Relaxed structures: I4/mmm In(101) on P4/mmm NbIr(100)

7 cells of In(101) on 6 of NbIr(100), with [1-3-1] along [010]; the film is strained by −0.2% and −0.8% in the plane and +1.1% along its normal. The learned potential PET-MAD placed the film on the substrate, for up to three pairs of terminations. DFT then relaxed up to 6 Å on each side of the interface, with the rest of the substrate held and the rest of the film rigid, and the same atoms of each slab alone.

The interface (In35Ir30Nb30), relaxed in r2SCAN+rVV10:
95
Lattice="-5.7058 0 0 -2.8529 -11.5709 0 0 0 38.4" pbc="T T F"
Nb -5.706 -11.569 6.539
Nb -2.853 -11.569 6.539
Nb -5.706 -7.712 6.539
Nb -2.853 -7.712 6.539
Nb -5.706 -3.855 6.539
Nb -2.853 -3.855 6.539
Ir -7.132 -9.643 7.737
Ir -4.279 -9.643 7.737
Ir -4.279 -5.786 7.737
Ir -1.426 -5.786 7.737
Ir -4.279 -1.929 7.737
Ir -1.426 -1.929 7.737
Nb -5.706 -7.713 9.259
Nb -2.853 -7.713 9.259
Nb -5.706 -3.856 9.259
Nb -2.853 -3.856 9.259
Nb -2.853 0.001 9.259
Nb 0 0.001 9.259
Ir -7.132 -9.643 10.671
Ir -4.279 -9.643 10.671
Ir -4.279 -5.786 10.671
Ir -1.426 -5.786 10.671
Ir -4.279 -1.929 10.671
Ir -1.426 -1.929 10.671
Nb -5.706 -7.714 12.092
Nb -2.853 -7.714 12.092
Nb -5.706 -3.857 12.092
Nb -2.853 -3.857 12.092
Nb -2.853 0 12.092
Nb 0 0 12.092
Ir -7.132 -9.642 13.519
Ir -4.279 -9.642 13.519
Ir -4.279 -5.786 13.519
Ir -1.426 -5.786 13.519
Ir -4.279 -1.929 13.519
Ir -1.426 -1.929 13.519
Nb -8.557 -11.568 14.915
Nb -5.704 -7.716 14.936
Nb -2.852 -7.72 14.916
Nb -5.705 -3.854 14.915
Nb -2.851 -3.865 14.92
Nb -2.852 0.001 14.935
Ir -7.123 -9.643 16.347
Ir -4.283 -9.645 16.35
Ir -7.125 -5.796 16.348
Ir -4.272 -1.923 16.345
Ir -1.43 -1.925 16.347
Ir -4.279 -5.795 16.35
Nb -2.847 -7.708 17.823
Nb -5.702 -3.87 17.818
Nb -2.847 -3.847 17.836
Nb -5.702 -0.016 17.823
Nb -5.7 -7.726 17.911
Nb -2.849 0.001 17.911
Ir -7.137 -9.657 19.158
Ir -4.265 -9.645 19.165
Ir -7.12 -5.782 19.169
Ir -4.279 -5.772 19.179
Ir -4.265 -1.946 19.171
Ir -1.426 -1.941 19.174
In -2.848 -11.552 20.801
In -2.847 -7.781 20.806
In -5.693 -3.571 20.907
In -2.837 -4.255 20.995
In -5.706 -6.62 21.366
In -2.857 -1.206 21.41
In -5.712 -9.692 21.47
In -2.778 -9.506 23.653
In -2.799 -6.276 23.734
In -5.64 -1.183 23.742
In -5.656 -4.441 23.882
In -2.795 -3.038 23.929
In -5.604 -11.202 24.098
In -5.619 -7.827 24.098
In -7.244 -11.063 26.757
In -4.391 -9.411 26.757
In -7.244 -7.758 26.757
In -4.391 -6.105 26.757
In -1.538 -4.452 26.757
In -4.391 -2.799 26.757
In -1.538 -1.145 26.757
In -3.451 -11.053 29.418
In -6.304 -9.399 29.418
In -3.451 -7.746 29.418
In -6.304 -6.093 29.418
In -3.451 -4.441 29.418
In -6.304 -2.788 29.418
In -3.451 -1.135 29.418
In -5.362 -11.033 32.139
In -2.509 -9.38 32.139
In -5.362 -7.727 32.139
In -2.509 -6.074 32.139
In -5.362 -4.421 32.139
In -2.509 -2.768 32.139
In -5.362 -1.115 32.139

The strained slab of I4/mmm In(101) alone (In35), relaxed in r2SCAN+rVV10:
35
Lattice="-5.7058 0 0 -2.8529 -11.5709 0 0 0 24" pbc="T T F"
In -3.49 -11.224 6.488
In -6.343 -9.571 6.488
In -3.49 -7.918 6.488
In -6.343 -6.265 6.488
In -3.49 -4.612 6.488
In -6.343 -2.959 6.488
In -3.49 -1.306 6.488
In -5.439 -11.182 9.258
In -2.587 -9.53 9.258
In -5.439 -7.877 9.258
In -2.587 -6.223 9.258
In -5.44 -4.571 9.258
In -2.587 -2.918 9.258
In -5.439 -1.264 9.258
In -7.341 -11.173 11.981
In -4.488 -9.52 11.981
In -7.341 -7.867 11.981
In -4.488 -6.214 11.981
In -1.635 -4.561 11.981
In -4.488 -2.908 11.981
In -1.635 -1.255 11.981
In -3.547 -11.162 14.642
In -6.4 -9.509 14.642
In -3.547 -7.856 14.642
In -6.4 -6.203 14.642
In -3.547 -4.55 14.642
In -6.4 -2.897 14.642
In -3.547 -1.244 14.642
In -5.458 -11.143 17.363
In -2.605 -9.49 17.363
In -5.458 -7.837 17.363
In -2.605 -6.184 17.363
In -5.458 -4.531 17.363
In -2.605 -2.878 17.363
In -5.458 -1.225 17.363

The interface (In35Ir30Nb30), relaxed in r2SCAN+rVV10:
95
Lattice="-5.7058 0 0 -2.8529 -11.5709 0 0 0 40.32" pbc="T T F"
Ir -7.128 -9.64 7.373
Ir -4.275 -9.64 7.373
Ir -7.128 -5.783 7.373
Ir -4.275 -5.783 7.373
Ir -4.275 -1.926 7.373
Ir -1.422 -1.926 7.373
Nb -5.705 -11.565 8.528
Nb -2.852 -11.565 8.528
Nb -5.705 -7.708 8.528
Nb -2.852 -7.708 8.528
Nb -5.705 -3.851 8.528
Nb -2.852 -3.851 8.528
Ir -7.131 -9.642 10.079
Ir -4.279 -9.642 10.079
Ir -7.131 -5.785 10.079
Ir -4.279 -5.785 10.079
Ir -4.279 -1.928 10.079
Ir -1.426 -1.928 10.079
Nb -5.708 -11.568 11.503
Nb -2.855 -11.568 11.503
Nb -5.708 -7.711 11.503
Nb -2.855 -7.711 11.503
Nb -5.708 -3.854 11.503
Nb -2.855 -3.854 11.503
Ir -7.132 -9.642 12.936
Ir -4.279 -9.642 12.936
Ir -4.279 -5.786 12.936
Ir -1.426 -5.786 12.936
Ir -4.279 -1.929 12.936
Ir -1.426 -1.929 12.936
Nb -5.706 -7.714 14.363
Nb -2.853 -7.714 14.363
Nb -5.706 -3.857 14.363
Nb -2.853 -3.857 14.363
Nb -2.853 0 14.363
Nb 0 0 14.363
Ir -7.132 -9.643 15.763
Ir -4.281 -9.642 15.774
Ir -7.133 -5.793 15.762
Ir -4.28 -5.793 15.762
Ir -4.28 -1.921 15.762
Ir -1.428 -1.92 15.763
Nb -2.855 -11.562 17.148
Nb -2.854 -7.723 17.149
Nb -5.707 -3.855 17.133
Nb -2.854 -3.858 17.137
Nb -5.705 -11.564 17.156
Nb -5.704 -7.722 17.153
Ir -7.132 -9.642 18.631
Ir -7.13 -5.819 18.609
Ir -4.279 -5.801 18.605
Ir -4.279 -1.894 18.61
Ir -1.425 -1.914 18.607
Ir -4.277 -9.643 18.652
Nb -5.696 -3.866 19.872
Nb -2.842 -3.849 19.879
Nb -5.732 -11.554 19.984
Nb -5.729 -7.73 19.98
Nb -2.827 -7.713 19.974
Nb -5.681 0 19.971
In -4.267 -5.803 21.757
In -1.415 -1.911 21.757
In -4.292 -9.644 21.86
In -1.414 -5.339 21.93
In -4.267 -2.381 21.93
In -7.196 -11.098 22.574
In -7.192 -8.194 22.572
In -3.185 -4.785 24.744
In -6.027 -2.921 24.731
In -6.033 -6.142 24.819
In -3.171 -1.564 24.829
In -3.4 -11.287 24.983
In -6.078 -9.644 25.028
In -3.407 -7.987 24.983
In -5.534 -11.318 27.707
In -2.681 -9.665 27.707
In -5.534 -8.012 27.707
In -2.681 -6.359 27.707
In -5.534 -4.706 27.707
In -2.681 -3.053 27.707
In -5.534 -1.4 27.707
In -7.446 -11.307 30.369
In -4.593 -9.654 30.369
In -7.446 -8.001 30.369
In -4.593 -6.348 30.369
In -1.74 -4.695 30.369
In -4.593 -3.042 30.369
In -1.74 -1.389 30.369
In -3.651 -11.288 33.089
In -6.504 -9.635 33.089
In -3.651 -7.982 33.089
In -6.504 -6.329 33.089
In -3.651 -4.676 33.089
In -0.798 -3.023 33.089
In -3.651 -1.37 33.089
